Relaxed crystal structures

Na2PdO2 (Immm), relaxed in r2SCAN:
{"group": "Immm", "cell": {"a": 3.07, "b": 4.55, "c": 9.631}, "sites": [["Na", "4i", 0, 0, 0.3202], ["Pd", "2a", 0, 0, 0], ["O", "4j", 0.5, 0, 0.14]]}

Na2Hg3O4 (C2/m), relaxed in r2SCAN:
{"group": "C2/m", "cell": {"a": 4.924, "b": 4.745, "c": 13.004, "beta": 94.96}, "sites": [["Hg", "2a", 0, 0, 0], ["Hg", "4i", 0.2552, 0, 0.2466], ["O", "4i", 0.3419, 0, 0.1003], ["O", "4i", 0.2099, 0, 0.396], ["Na", "4i", 0.735, 0, 0.4256]]}

Li2PdO2 (P-4m2), relaxed in r2SCAN:
{"group": "P-4m2", "cell": {"a": 3.185, "c": 9.654}, "sites": [["O", "1a", 0, 0, 0], ["Pd", "2g", 0, 0.5, 0.1327], ["O", "2e", 0, 0, 0.2726], ["Li", "2g", 0, 0.5, 0.3957], ["Li", "2g", 0, 0.5, 0.636], ["O", "1c", 0.5, 0.5, 0.5]]}

Na2Hg2O3 (Imm2), relaxed in r2SCAN:
{"group": "Imm2", "cell": {"a": 3.465, "b": 19.791, "c": 3.382}, "sites": [["O", "2a", 0, 0, 0], ["Hg", "4d", 0, 0.0869, 0.2987], ["O", "4d", 0, 0.1812, 0.4928], ["Na", "4d", 0, 0.2979, 0.4562]]}

Na6Hg5O8 (C2/m), relaxed in r2SCAN:
{"group": "C2/m", "cell": {"a": 4.826, "b": 4.786, "c": 26.293, "beta": 92.13}, "sites": [["Hg", "2a", 0, 0, 0], ["O", "4i", 0.3356, 0, 0.0494], ["Hg", "4i", 0.234, 0, 0.1219], ["O", "4i", 0.1756, 0, 0.1958], ["Na", "4i", 0.6923, 0, 0.2104], ["Na", "4i", 0.2063, 0, 0.284], ["O", "4i", 0.709, 0, 0.2983], ["Hg", "4i", 0.7244, 0, 0.3736], ["O", "4i", 0.7398, 0, 0.4488], ["Na", "4i", 0.2426, 0, 0.4632]]}
